Relaxed point defects in PAs3B4 (Pmn21)

Each is one defect in a periodic cell, named by the atoms that it adds and removes. Nearby atoms may have rearranged, and its site needn't be the most stable one. Unless it was free, the lattice is the bulk crystal's, which may come from another functional.

One interstitial As atom (As25B32P8, charge +3), loosely relaxed in r2SCAN:
65
Lattice="6.6411 5.7506 -5.504 6.6411 -5.7506 -5.504 -6.6411 5.7506 -5.504" pbc="T T T"
B 6.673 4.738 -14.576
As 4.987 3.702 -13.875
As 8.325 3.83 -13.773
As 4.952 5.755 -12.469
B 3.315 0.962 -11.814
B 9.964 0.966 -11.786
B 3.237 6.768 -11.793
B 6.653 0.863 -11.703
B 1.548 3.824 -11.717
B 5.074 3.776 -11.668
B 8.3 3.83 -11.706
B 1.608 9.609 -11.697
As 4.98 1.833 -11.002
As 1.666 1.887 -11.037
As 8.294 1.891 -11.036
P 6.751 4.711 -10.955
As 1.591 7.674 -10.992
As 3.199 4.754 -10.923
B 0.013 4.751 -9.052
B 6.638 -0.988 -9.05
B 9.927 -0.895 -8.951
B -1.73 1.913 -8.953
B 1.816 1.924 -8.978
B 8.281 1.911 -8.977
B 6.643 4.761 -8.997
B -1.717 7.512 -8.983
B 3.327 -0.884 -8.939
B 4.928 1.863 -8.932
B 3.332 4.873 -8.872
B 1.715 7.624 -8.927
As 0.116 0.972 -8.363
P 9.864 1.011 -8.353
As 4.981 -1.899 -8.258
As 8.284 -1.926 -8.274
P 3.341 0.949 -8.276
As 6.633 0.914 -8.27
As 1.669 3.84 -8.261
As 4.985 3.816 -8.26
As 8.309 3.835 -8.265
As -1.66 3.855 -8.275
As 0.014 6.643 -8.266
P 3.318 6.715 -8.257
B 3.32 0.956 -6.306
B 6.638 -4.893 -6.176
B 5.04 -1.896 -6.182
B 6.637 0.847 -6.195
B 0.08 0.862 -6.164
B 5.043 3.838 -6.182
B -1.594 3.921 -6.211
B 1.603 3.86 -6.184
As 4.985 -3.853 -5.53
P 6.629 -0.983 -5.522
As 3.338 -0.943 -5.514
As 1.712 1.927 -5.494
As 4.981 1.87 -5.534
As -3.33 4.821 -5.51
P 0.014 4.793 -5.519
As 3.33 4.806 -5.53
P 6.644 4.765 -5.541
As -1.666 2.04 -5.422
B 3.313 -0.895 -3.439
B -1.718 1.886 -3.368
B 1.722 1.87 -3.425
As 0.005 0.923 -2.751
P 3.311 0.927 -2.772

One interstitial As atom (As25B32P8, charge -1), loosely relaxed in r2SCAN:
65
Lattice="6.6411 5.7506 -5.504 6.6411 -5.7506 -5.504 -6.6411 5.7506 -5.504" pbc="T T T"
B 6.839 4.51 -14.71
As 8.431 3.629 -13.796
As 5.067 3.861 -13.792
As 5.68 6.578 -13.211
B 3.357 0.99 -11.829
B 9.986 0.961 -11.759
B 3.312 6.735 -11.787
B 6.673 0.862 -11.697
B 1.627 3.887 -11.716
B 5.082 3.865 -11.699
B 8.259 3.863 -11.708
B 1.652 9.582 -11.713
As 1.722 1.941 -11.083
As 5.033 1.902 -11.038
As 8.308 1.9 -11.009
P 0.022 4.778 -11.014
As 3.353 4.82 -11.028
P 6.653 4.802 -10.972
As 1.654 7.618 -11.007
B 1.993 1.947 -9.084
B 6.689 -0.989 -9.043
B 5.049 1.861 -8.963
B 0.019 4.741 -9.039
B 6.665 4.761 -9.006
B 3.404 -0.899 -8.936
B 10.004 -0.854 -8.937
B 8.298 1.878 -8.945
B -1.926 2.035 -8.928
B 3.376 4.837 -8.93
B 1.779 7.469 -8.937
B -1.687 7.62 -8.943
As 8.352 -1.888 -8.283
As 1.059 0.398 -8.34
As 6.672 0.914 -8.263
P 3.5 0.981 -8.306
P 9.847 1.003 -8.282
As 1.689 3.81 -8.275
As 5.014 3.8 -8.277
As 8.331 3.834 -8.276
As -1.688 3.913 -8.25
As 0.023 6.639 -8.266
As 5.037 -1.904 -8.22
P 3.364 6.636 -8.22
B 3.33 0.994 -6.328
B 5.063 -1.885 -6.152
B 6.642 0.861 -6.18
B 5.061 3.839 -6.207
B -1.598 3.897 -6.159
B 1.623 3.866 -6.192
B 6.682 -4.89 -6.14
B -0.127 0.97 -5.903
P 6.69 4.727 -5.587
As 5.006 -3.849 -5.468
As 3.331 -0.913 -5.531
As 1.652 1.925 -5.517
As 4.996 1.894 -5.51
As -3.304 4.846 -5.512
P 0.026 4.788 -5.518
As 3.35 4.81 -5.506
As -1.748 1.993 -5.327
B 3.306 -0.823 -3.445
B 1.742 1.913 -3.427
B -1.744 1.905 -3.299
P 3.332 0.986 -2.786
As 0.015 0.933 -2.731

One interstitial As atom (As25B32P8, charge -3), loosely relaxed in r2SCAN:
65
Lattice="6.6411 5.7506 -5.504 6.6411 -5.7506 -5.504 -6.6411 5.7506 -5.504" pbc="T T T"
B 6.582 4.754 -14.574
As 8.289 3.845 -13.821
P 3.318 6.741 -13.751
As 4.948 3.826 -13.736
B 9.984 0.994 -11.757
B 3.346 6.862 -11.792
B 4.996 3.839 -11.656
B 8.232 3.815 -11.713
B 1.58 4.14 -11.66
B 1.508 9.597 -11.659
B 6.64 0.859 -11.643
As 1.654 0.584 -11.126
As 4.923 1.831 -11.004
As 8.299 1.881 -11.016
P 6.646 4.712 -11.022
As 3.349 4.993 -11.004
As 1.629 7.669 -10.995
As 2.183 2.627 -10.516
B 6.624 4.717 -9.05
B 6.632 -0.98 -8.985
B 3.345 -0.889 -8.952
B -0.011 4.801 -8.995
B 9.959 -0.868 -8.88
B -1.707 1.866 -8.918
B 4.879 1.851 -8.921
B 8.35 1.883 -8.925
B 3.308 4.924 -8.89
B -1.741 7.617 -8.931
B 1.711 7.622 -8.91
B 1.697 2.039 -8.665
As 4.927 3.82 -8.276
As 4.985 -1.919 -8.226
As 8.299 -1.906 -8.205
As -0.001 0.919 -8.245
As 6.621 0.933 -8.23
P 3.285 0.951 -8.211
As -1.627 3.819 -8.244
As 8.277 3.822 -8.231
As -0.021 6.691 -8.227
P 3.329 6.748 -8.236
As 1.64 3.964 -8.069
B -3.106 6.353 -6.421
B 0.02 0.788 -6.151
B 3.291 0.892 -6.238
B -1.37 3.765 -6.185
B 4.88 3.765 -6.19
B 5.066 -1.918 -6.147
B 6.596 0.91 -6.148
B 1.615 3.914 -6.022
As 5.026 -3.878 -5.491
As 3.299 -1.015 -5.495
P 6.6 -0.892 -5.472
As -1.588 1.882 -5.513
As 1.655 1.878 -5.452
As 4.913 1.867 -5.503
As -3.092 4.536 -5.522
P 6.426 4.618 -5.545
As 3.321 4.829 -5.455
P 0.037 4.795 -5.447
B 3.314 -0.95 -3.42
B -1.726 1.886 -3.434
B 1.719 1.83 -3.338
As -0.053 0.871 -2.791
P 3.358 0.876 -2.791
B -0.206 0.641 -0.79

One interstitial As atom (As25B32P8, charge +2, atomic moments summing to 0.6 μB), loosely relaxed in r2SCAN:
65
Lattice="6.6411 5.7506 -5.504 6.6411 -5.7506 -5.504 -6.6411 5.7506 -5.504" pbc="T T T"
B 6.669 4.748 -14.581
As 4.978 3.733 -13.874
As 8.32 3.835 -13.769
As 4.964 5.762 -12.407
B 3.308 0.962 -11.813
B 9.965 0.965 -11.793
B 3.225 6.759 -11.804
B 6.659 0.853 -11.703
B 1.528 3.824 -11.711
B 8.313 3.823 -11.693
B 1.609 9.601 -11.698
B 5.083 3.789 -11.639
As 4.985 1.827 -11.012
As 1.662 1.89 -11.037
As 8.296 1.884 -11.042
As 1.597 7.668 -10.991
As 3.192 4.722 -10.928
P 6.774 4.696 -10.942
B 6.635 -0.987 -9.053
B 0.008 4.752 -9.055
B 9.922 -0.888 -8.965
B -1.733 1.916 -8.959
B 1.814 1.914 -8.977
B 8.286 1.902 -8.984
B 6.656 4.756 -8.991
B -1.717 7.529 -8.975
B 3.323 -0.88 -8.941
B 4.931 1.859 -8.938
B 3.322 4.873 -8.881
B 1.712 7.628 -8.926
As 0.101 0.977 -8.365
As 4.976 -1.898 -8.261
As 8.284 -1.921 -8.276
As 6.633 0.916 -8.272
P 3.346 0.952 -8.279
P 9.869 1.007 -8.35
As 1.665 3.835 -8.263
As 4.984 3.819 -8.266
As 8.314 3.826 -8.262
As -1.662 3.855 -8.276
As 0.01 6.644 -8.268
P 3.315 6.714 -8.261
B 3.332 0.956 -6.305
B 6.636 -4.894 -6.178
B 5.037 -1.889 -6.188
B 6.637 0.848 -6.195
B 5.041 3.839 -6.185
B -1.6 3.928 -6.206
B 1.6 3.855 -6.192
B 0.099 0.85 -6.148
As 4.981 -3.844 -5.532
P 6.616 -0.982 -5.523
As 3.345 -0.943 -5.513
As 1.72 1.925 -5.502
As 4.987 1.871 -5.53
As -3.338 4.827 -5.512
P 0.018 4.789 -5.522
As 3.322 4.807 -5.536
P 6.644 4.764 -5.543
As -1.652 2.045 -5.427
B 3.314 -0.89 -3.438
B -1.72 1.888 -3.375
B 1.724 1.875 -3.429
As 0.006 0.92 -2.752
P 3.311 0.933 -2.772

One interstitial B atom (As24B33P8, charge +3), loosely relaxed in r2SCAN:
65
Lattice="6.6411 5.7506 -5.504 6.6411 -5.7506 -5.504 -6.6411 5.7506 -5.504" pbc="T T T"
B 6.652 4.774 -14.554
As 8.28 3.82 -13.759
As 4.993 3.861 -13.766
B 3.36 0.979 -11.831
B 9.981 0.999 -11.786
B 3.33 6.747 -11.788
B 6.689 0.86 -11.693
B 1.611 3.909 -11.686
B 5.054 3.886 -11.692
B 8.247 3.862 -11.689
B 1.619 9.619 -11.694
As 1.679 1.932 -11.102
As 5.03 1.908 -11.108
As 8.315 1.915 -11.016
As 3.334 4.835 -11.004
P 6.652 4.794 -11.018
As 1.663 7.669 -11.017
P 0.013 10.525 -11.016
B 3.135 2.292 -9.22
B 6.617 -0.955 -9.056
B -0.008 4.764 -9.07
B 6.683 4.782 -9.052
B 3.317 -0.957 -8.956
B 4.762 2.03 -9.042
B 9.962 -0.86 -8.93
B -1.755 1.908 -8.938
B 1.615 1.872 -8.92
B 8.334 1.911 -8.949
B 3.356 4.963 -8.925
B -1.701 7.638 -8.942
B 1.709 7.647 -8.945
As 5.009 -1.933 -8.256
As 8.309 -1.864 -8.259
As 6.638 0.937 -8.263
P 9.945 0.97 -8.251
As -1.65 3.853 -8.258
As 8.331 3.858 -8.261
As 0.024 6.677 -8.261
P 3.33 6.773 -8.256
As -0.066 0.911 -8.235
As 1.697 3.946 -8.222
As 5.014 3.96 -8.234
P 3.313 0.743 -8.123
B 6.635 -4.9 -6.169
B 5.052 -1.895 -6.185
B 0.005 0.892 -6.164
B 6.641 0.89 -6.191
B 3.328 0.954 -6.213
B -1.588 3.874 -6.188
B 1.629 3.865 -6.155
B 5.047 3.876 -6.168
As 4.996 -3.837 -5.501
As 3.327 -0.961 -5.492
P 6.635 -0.955 -5.53
As -1.657 1.925 -5.502
As 1.656 1.916 -5.501
As 4.997 1.925 -5.51
As -3.316 4.825 -5.52
P 0.007 4.783 -5.523
As 3.333 4.844 -5.5
B 3.334 -0.868 -3.428
B -1.7 1.893 -3.433
B 1.716 1.907 -3.427
P 3.337 0.981 -2.786
As 0.017 0.941 -2.75

One interstitial B atom (As24B33P8, charge +1), loosely relaxed in r2SCAN:
65
Lattice="6.6411 5.7506 -5.504 6.6411 -5.7506 -5.504 -6.6411 5.7506 -5.504" pbc="T T T"
B 6.647 4.756 -14.529
As 5.002 3.824 -13.752
P 3.328 6.7 -13.759
As 8.302 3.827 -13.749
B 3.328 1.006 -11.779
B 9.935 0.973 -11.772
B 3.348 6.739 -11.786
B 6.641 0.854 -11.653
B 5.149 3.849 -11.684
B 1.944 3.945 -11.652
B 8.21 3.851 -11.672
B 1.591 9.587 -11.663
As 4.994 1.909 -10.994
As 8.283 1.903 -10.994
P 6.673 4.775 -10.997
As 3.558 4.858 -10.985
As 1.657 7.614 -10.994
As 1.581 1.813 -10.918
B 0.914 3.835 -10.444
B -0.098 4.749 -9.092
B 6.64 -0.991 -8.989
B 6.665 4.755 -9.02
B 3.32 -0.895 -8.916
B 9.976 -0.89 -8.918
B 1.744 1.803 -8.863
B -1.718 1.869 -8.92
B 4.926 1.879 -8.916
B 8.364 1.873 -8.914
B 3.419 4.893 -8.924
B -1.703 7.614 -8.914
B 1.731 7.613 -8.917
As 4.963 -1.923 -8.254
As 6.64 0.93 -8.255
As 1.77 3.809 -8.333
P -3.32 6.714 -8.253
As 8.332 -1.901 -8.207
As -0.009 0.908 -8.22
P 3.351 0.926 -8.228
As -1.691 3.815 -8.241
As 5.017 3.831 -8.229
As 8.307 3.824 -8.234
As 0.028 6.652 -8.231
P 3.338 6.716 -8.244
B 3.313 0.964 -6.257
B 6.596 -4.913 -6.171
B 4.857 -1.922 -6.188
B 6.601 0.917 -6.191
B -1.611 3.88 -6.165
B 1.579 3.862 -6.177
B 5.021 3.868 -6.159
B -0.008 0.867 -6.146
As 4.948 -3.861 -5.496
As 3.223 -0.948 -5.484
P 6.205 -0.814 -5.473
As -1.658 1.925 -5.49
As 1.648 1.907 -5.499
As 4.956 1.932 -5.488
As -3.343 4.827 -5.487
P -0.005 4.777 -5.487
As 3.307 4.825 -5.503
P 6.627 4.757 -5.493
B 3.304 -0.888 -3.402
B -1.711 1.881 -3.409
B 1.722 1.891 -3.402
As 0.006 0.916 -2.743

One interstitial B atom (As24B33P8, charge +2, atomic moments summing to 0.6 μB), loosely relaxed in r2SCAN:
65
Lattice="6.6411 5.7506 -5.504 6.6411 -5.7506 -5.504 -6.6411 5.7506 -5.504" pbc="T T T"
B 6.652 4.776 -14.548
As 8.286 3.826 -13.762
As 4.981 3.865 -13.766
B 3.336 0.976 -11.818
B 9.966 0.997 -11.789
B 3.324 6.746 -11.79
B 6.677 0.86 -11.692
B 1.607 3.892 -11.687
B 5.048 3.883 -11.689
B 8.246 3.862 -11.687
B 1.606 9.618 -11.689
As 1.651 1.92 -11.088
As 5.016 1.912 -11.09
As 8.307 1.913 -11.014
As 3.329 4.834 -11.008
P 6.653 4.791 -11.023
As 1.661 7.669 -11.017
B 3.233 2.359 -9.257
B -0.018 4.779 -9.063
B 6.676 4.788 -9.054
B 6.632 -0.965 -9.048
B 3.324 -0.94 -8.955
B 1.677 1.914 -8.954
B 4.853 1.978 -9
B 9.965 -0.857 -8.927
B -1.726 1.904 -8.938
B 8.352 1.906 -8.94
B 3.338 4.938 -8.926
B -1.712 7.647 -8.932
B 1.713 7.646 -8.942
As 5.004 -1.926 -8.26
As 8.308 -1.879 -8.262
As 6.645 0.931 -8.254
P 9.957 0.975 -8.256
As -1.66 3.852 -8.262
As 8.314 3.852 -8.261
As 0.009 6.685 -8.266
P 3.323 6.761 -8.26
As -0.034 0.918 -8.243
As 1.662 3.937 -8.228
As 5.006 3.942 -8.232
P 3.325 0.783 -8.141
B 6.618 -4.896 -6.181
B 5.047 -1.892 -6.185
B 0.004 0.882 -6.169
B 6.641 0.883 -6.179
B 3.326 0.964 -6.218
B -1.593 3.869 -6.186
B 1.615 3.867 -6.157
B 5.042 3.872 -6.161
As 4.985 -3.84 -5.509
As 3.327 -0.957 -5.493
P 6.638 -0.958 -5.527
As -1.656 1.92 -5.51
As 1.654 1.916 -5.502
As 4.998 1.92 -5.503
As -3.316 4.822 -5.523
P 0.004 4.785 -5.518
As 3.328 4.841 -5.501
P 6.65 4.781 -5.511
B 3.326 -0.872 -3.421
B -1.708 1.894 -3.437
B 1.719 1.902 -3.425
As 0.003 0.94 -2.757
P 3.325 0.974 -2.78

P in place of one B atom (As24B31P9, charge +2), loosely relaxed in r2SCAN:
64
Lattice="6.6411 5.7506 -5.504 6.6411 -5.7506 -5.504 -6.6411 5.7506 -5.504" pbc="T T T"
B 6.639 4.73 -14.548
As 4.962 3.83 -13.755
As 8.307 3.837 -13.749
B 3.351 0.96 -11.808
B 9.958 0.984 -11.783
B 3.319 6.739 -11.784
B 6.643 0.875 -11.669
B 1.601 3.906 -11.7
B 5.038 3.86 -11.675
B 8.241 3.859 -11.674
B 1.602 9.608 -11.679
As 1.646 1.912 -11.212
As 4.989 1.907 -11.011
As 8.298 1.907 -11.004
As 3.328 4.832 -11.012
P 6.641 4.767 -11
As 1.66 7.66 -11.004
B 6.637 -0.973 -9.029
B -0.032 4.797 -9.046
B 6.641 4.757 -9.029
B 3.329 -0.909 -8.932
B 9.966 -0.864 -8.921
B -1.754 1.9 -8.936
P 1.711 1.899 -8.941
B 4.955 1.892 -8.933
B 8.358 1.893 -8.928
B 3.351 4.907 -8.935
B -1.721 7.636 -8.931
B 1.721 7.64 -8.928
As 8.306 -1.892 -8.276
P 9.943 0.972 -8.258
As 8.304 3.842 -8.252
P 3.328 6.739 -8.256
As 4.995 -1.918 -8.249
As -0.154 0.832 -8.194
P 3.468 0.876 -8.202
As 6.659 0.931 -8.248
As -1.668 3.846 -8.249
As 4.978 3.842 -8.247
As 1.655 4.035 -8.197
As -0.004 6.704 -8.245
B 6.604 -4.9 -6.189
B 5.039 -1.887 -6.172
B 6.646 0.881 -6.169
B 3.337 0.968 -6.245
B -1.598 3.864 -6.173
B 5.033 3.86 -6.172
B -0.012 0.863 -6.129
B 1.602 3.879 -6.133
As 4.976 -3.839 -5.507
P 6.634 -0.956 -5.515
As 3.319 -0.945 -5.492
As -1.666 1.917 -5.494
As 1.659 1.906 -5.513
As 4.996 1.912 -5.496
As -3.321 4.813 -5.508
P -0.01 4.793 -5.495
As 3.331 4.833 -5.49
P 6.64 4.77 -5.516
B 3.317 -0.883 -3.419
B -1.716 1.891 -3.423
B 1.719 1.883 -3.423
As -0.013 0.917 -2.767
P 3.331 0.956 -2.776

P in place of one B atom (As24B31P9, charge +1, atomic moments summing to 0.5 μB), loosely relaxed in r2SCAN:
64
Lattice="6.6411 5.7506 -5.504 6.6411 -5.7506 -5.504 -6.6411 5.7506 -5.504" pbc="T T T"
B 6.617 4.724 -14.547
As 4.956 3.823 -13.755
As 8.304 3.851 -13.755
B 3.343 0.962 -11.804
B 9.96 0.987 -11.787
B 3.318 6.741 -11.788
B 6.642 0.876 -11.674
B 1.602 3.896 -11.697
B 5.036 3.859 -11.673
B 8.241 3.863 -11.675
B 1.602 9.613 -11.673
As 1.652 1.913 -11.156
As 4.988 1.903 -11.012
As 8.298 1.909 -11.005
As 3.326 4.836 -11.013
P 6.638 4.768 -10.997
As 1.659 7.661 -11.006
B 6.637 -0.967 -9.031
B -0.027 4.809 -9.048
B 6.649 4.756 -9.025
B 3.346 -0.911 -8.931
B 9.963 -0.861 -8.921
B -1.786 1.894 -8.941
P 1.716 1.881 -8.863
B 4.978 1.888 -8.938
B 8.357 1.892 -8.923
B 3.354 4.925 -8.938
B -1.73 7.629 -8.924
B 1.72 7.648 -8.926
As 4.998 -1.92 -8.251
As 8.304 -1.897 -8.282
As 6.666 0.938 -8.251
P 9.933 0.976 -8.259
As -1.662 3.843 -8.254
As 4.979 3.843 -8.253
P 3.334 6.747 -8.258
As -0.252 0.802 -8.194
P 3.544 0.856 -8.201
As 8.307 3.838 -8.249
As 1.665 4.066 -8.21
As -0.01 6.706 -8.249
B 3.364 0.959 -6.259
B 6.616 -4.896 -6.181
B 5.042 -1.887 -6.17
B 6.646 0.882 -6.173
B -1.597 3.864 -6.174
B 5.034 3.862 -6.174
B -0.038 0.851 -6.148
B 1.604 3.896 -6.15
As 1.658 1.902 -5.557
As 4.977 -3.842 -5.508
P 6.638 -0.953 -5.516
As 3.322 -0.943 -5.49
As -1.668 1.913 -5.493
As 4.999 1.911 -5.492
As -3.317 4.816 -5.504
P -0.009 4.796 -5.499
As 3.331 4.836 -5.492
P 6.637 4.773 -5.511
B 3.315 -0.886 -3.415
B -1.708 1.888 -3.418
B 1.718 1.882 -3.445
As -0.003 0.915 -2.765
P 3.321 0.95 -2.776

As in place of one B atom (As25B31P8, charge +2), loosely relaxed in r2SCAN:
64
Lattice="6.6411 5.7506 -5.504 6.6411 -5.7506 -5.504 -6.6411 5.7506 -5.504" pbc="T T T"
B 6.631 4.72 -14.546
As 4.956 3.823 -13.753
As 8.307 3.841 -13.747
B 3.356 0.955 -11.822
B 9.959 0.987 -11.781
B 3.316 6.74 -11.783
B 6.641 0.878 -11.669
B 1.601 3.911 -11.716
B 5.035 3.858 -11.671
B 8.241 3.859 -11.671
B 1.602 9.608 -11.675
As 1.645 1.913 -11.279
As 4.985 1.906 -11.008
As 8.298 1.908 -11.002
As 3.325 4.833 -11.011
P 6.639 4.763 -10.996
As 1.659 7.66 -11
B 6.638 -0.968 -9.03
As 1.705 1.905 -8.953
B 6.64 4.749 -9.028
B -0.036 4.813 -9.045
B 3.342 -0.921 -8.928
B 9.968 -0.859 -8.92
B -1.767 1.897 -8.933
B 4.968 1.886 -8.928
B 8.357 1.894 -8.927
B 3.354 4.922 -8.933
B -1.726 7.639 -8.931
B 1.722 7.645 -8.925
As 8.307 -1.885 -8.288
P 9.935 0.976 -8.257
P 3.334 6.75 -8.255
As 5.005 -1.927 -8.249
As -0.201 0.806 -8.178
P 3.516 0.845 -8.181
As 6.668 0.934 -8.247
As -1.664 3.844 -8.246
As 4.974 3.839 -8.244
As 8.304 3.84 -8.248
As 1.652 4.093 -8.181
As -0.01 6.717 -8.246
B 6.6 -4.904 -6.203
B 5.042 -1.89 -6.17
B 6.648 0.883 -6.168
B 3.348 0.959 -6.236
B -1.596 3.864 -6.171
B 5.032 3.86 -6.171
B -0.02 0.857 -6.122
B 1.602 3.889 -6.127
As 4.978 -3.841 -5.505
As 3.321 -0.953 -5.487
P 6.636 -0.954 -5.516
As -1.669 1.917 -5.491
As 1.659 1.904 -5.524
As 4.998 1.913 -5.491
As -3.32 4.814 -5.506
P -0.011 4.797 -5.492
As 3.333 4.836 -5.486
P 6.639 4.771 -5.515
B 3.319 -0.89 -3.418
B -1.711 1.892 -3.424
B 1.72 1.88 -3.43
As -0.017 0.908 -2.777
P 3.336 0.947 -2.785

As in place of one B atom (As25B31P8, charge +1, atomic moments summing to 0.5 μB), loosely relaxed in r2SCAN:
64
Lattice="6.6411 5.7506 -5.504 6.6411 -5.7506 -5.504 -6.6411 5.7506 -5.504" pbc="T T T"
B 6.613 4.713 -14.546
As 4.95 3.817 -13.754
As 8.306 3.849 -13.752
B 3.344 0.959 -11.819
B 9.963 0.99 -11.786
B 3.317 6.744 -11.787
B 6.638 0.88 -11.675
B 1.6 3.904 -11.717
B 5.034 3.857 -11.671
B 8.24 3.861 -11.673
B 1.603 9.611 -11.67
As 1.647 1.916 -11.227
As 4.983 1.902 -11.011
As 8.298 1.907 -11.005
As 3.323 4.837 -11.013
P 6.636 4.761 -10.992
As 1.66 7.661 -11.002
B 6.635 -0.961 -9.032
B 6.646 4.746 -9.024
B -0.034 4.828 -9.049
B 3.356 -0.929 -8.928
B 9.966 -0.855 -8.922
B -1.787 1.892 -8.938
As 1.706 1.886 -8.877
B 4.984 1.884 -8.934
B 8.358 1.893 -8.924
B 3.356 4.938 -8.937
B -1.736 7.634 -8.926
B 1.721 7.648 -8.923
As 5.008 -1.931 -8.251
As 8.304 -1.887 -8.295
As 6.672 0.943 -8.251
P 9.929 0.98 -8.26
As -1.658 3.843 -8.252
As 4.972 3.84 -8.251
P 3.34 6.756 -8.258
As -0.287 0.772 -8.17
P 3.598 0.811 -8.169
As 8.306 3.836 -8.246
As 1.657 4.138 -8.187
As -0.019 6.719 -8.249
B 6.612 -4.9 -6.2
B 5.044 -1.89 -6.17
B 3.373 0.947 -6.244
B 6.648 0.886 -6.173
B -1.596 3.865 -6.173
B 5.033 3.862 -6.173
B -0.043 0.845 -6.134
B 1.602 3.91 -6.141
As 1.658 1.903 -5.56
As 4.982 -3.843 -5.507
As 3.323 -0.954 -5.483
P 6.639 -0.949 -5.519
As -1.67 1.916 -5.488
As 5.001 1.913 -5.487
As -3.317 4.817 -5.504
P -0.012 4.801 -5.496
As 3.333 4.841 -5.489
P 6.637 4.773 -5.513
B 3.316 -0.894 -3.414
B -1.702 1.888 -3.418
B 1.717 1.88 -3.447
As -0.008 0.903 -2.777
P 3.325 0.943 -2.785

B in place of one P atom (As60B81P19, charge -2), relaxed in r2SCAN:
160
Lattice="13.2822 0 0 6.6411 -5.7506 -11.0081 6.6411 11.5013 -5.504" pbc="T T T"
B 13.283 4.777 -14.526
B 19.924 4.771 -14.527
B 11.557 1.886 -14.419
B 15.008 1.886 -14.418
B 18.215 1.877 -14.417
B 21.632 1.877 -14.416
B 16.608 4.874 -14.416
B 23.241 4.874 -14.416
As 13.283 0.934 -13.751
P 16.609 0.964 -13.752
P 23.238 0.963 -13.752
As 11.619 3.847 -13.756
As 14.947 3.847 -13.754
As 18.263 3.837 -13.753
As 21.586 3.837 -13.752
As 13.283 6.696 -13.759
P 16.598 6.722 -13.764
As 19.925 6.687 -13.756
P 23.25 6.721 -13.764
As 19.924 0.91 -13.711
B 9.954 0.973 -11.767
B 16.608 0.973 -11.766
B 16.602 6.726 -11.779
B 23.245 6.726 -11.779
B 11.667 -1.876 -11.664
B 14.895 -1.875 -11.663
B 13.281 0.878 -11.663
B 18.324 3.84 -11.666
B 21.522 3.841 -11.665
B 11.681 3.86 -11.67
B 14.883 3.861 -11.668
B 13.282 6.627 -11.67
B 19.923 6.621 -11.667
B 8.095 -1.806 -11.614
B 18.466 -1.805 -11.615
B 19.921 0.713 -11.608
As 8.281 -3.798 -11.01
As 11.622 -3.838 -11.006
As 14.944 -3.838 -11.006
As 18.283 -3.798 -11.011
P 13.282 -0.968 -11.009
B 19.923 -0.965 -11.004
As 9.915 -0.948 -11.007
As 16.65 -0.947 -11.006
As 11.619 1.9 -11.006
As 14.944 1.901 -11.005
As 18.299 1.866 -11.01
As 21.547 1.867 -11.01
As 9.957 4.809 -11.004
P 13.283 4.784 -11.01
As 16.611 4.809 -11.003
P 19.924 4.773 -11.011
As 11.627 7.661 -11.012
As 14.941 7.661 -11.012
As 18.268 7.655 -11.008
As 21.581 7.656 -11.007
B 6.641 -0.979 -9.189
B 13.282 -0.979 -9.024
B 13.282 4.771 -9.027
B 19.923 4.768 -9.026
B 8.362 -3.853 -8.925
B 11.562 -3.86 -8.92
B 15.005 -3.86 -8.919
B 18.204 -3.853 -8.926
B 9.954 -0.88 -8.92
B 16.611 -0.88 -8.919
B 8.356 1.88 -8.926
B 11.559 1.886 -8.921
B 15.006 1.886 -8.92
B 18.209 1.88 -8.926
B 9.96 4.872 -8.916
B 16.605 4.872 -8.916
B 8.362 7.639 -8.92
B 11.562 7.639 -8.925
B 15.003 7.639 -8.924
B 18.202 7.639 -8.92
As 8.273 -1.887 -8.281
As 11.612 -1.9 -8.257
As 14.953 -1.9 -8.257
As 18.291 -1.887 -8.281
As 6.641 0.899 -8.277
P 9.956 0.962 -8.26
P 16.608 0.963 -8.26
As 8.305 3.833 -8.256
As 11.617 3.843 -8.253
As 14.947 3.843 -8.253
As 18.259 3.834 -8.256
P 9.963 6.715 -8.256
As 13.282 6.686 -8.251
P 16.602 6.715 -8.257
As 19.923 6.682 -8.251
As 8.306 9.597 -8.251
As 11.619 9.597 -8.253
As 14.947 9.597 -8.253
As 18.26 9.598 -8.251
As 13.283 0.937 -8.25
B 9.962 0.98 -6.274
B 16.6 0.98 -6.274
B 9.963 6.727 -6.271
B 16.599 6.727 -6.271
B 5.042 -1.887 -6.186
B 8.239 -1.886 -6.186
B 11.681 -1.886 -6.17
B 14.882 -1.886 -6.169
B 6.64 0.875 -6.18
B 13.281 0.881 -6.162
B 8.241 3.863 -6.169
B 11.682 3.863 -6.17
B 14.879 3.864 -6.17
B 18.32 3.862 -6.169
B 6.64 6.628 -6.162
B 13.281 6.626 -6.166
B 8.24 9.615 -6.163
B 11.679 9.614 -6.166
B 14.883 9.613 -6.166
B 18.323 9.616 -6.164
P 6.642 -0.966 -5.511
P 13.282 -0.965 -5.504
As 9.957 -0.937 -5.501
As 16.608 -0.937 -5.501
As 4.988 1.902 -5.505
As 8.293 1.903 -5.504
As 11.625 1.908 -5.495
As 14.939 1.909 -5.495
P 6.641 4.783 -5.504
As 9.963 4.813 -5.491
P 13.282 4.785 -5.505
As 16.6 4.813 -5.491
As 8.299 7.656 -5.498
As 11.628 7.655 -5.494
As 14.936 7.654 -5.493
As 18.265 7.656 -5.498
P 6.641 10.543 -5.503
P 13.283 10.537 -5.504
As 9.96 10.576 -5.497
As 16.603 10.576 -5.496
B 6.641 -0.977 -3.525
B 13.283 -0.972 -3.519
B 6.641 4.77 -3.518
B 13.282 4.774 -3.534
B 3.321 -0.871 -3.41
B 9.963 -0.871 -3.41
B 4.918 1.891 -3.416
B 8.364 1.89 -3.414
B 11.566 1.905 -3.409
B 14.999 1.905 -3.408
B 9.976 4.87 -3.403
B 16.588 4.87 -3.403
As 6.641 0.936 -2.746
As 13.283 0.942 -2.736
P 3.314 0.975 -2.748
P 9.969 0.974 -2.748
As 4.969 3.848 -2.744
As 8.312 3.848 -2.743
As 11.64 3.859 -2.708
As 14.924 3.859 -2.707
B 3.304 0.992 -0.761
B 9.976 0.992 -0.762
B 6.641 0.882 -0.656
B 13.281 0.885 -0.647
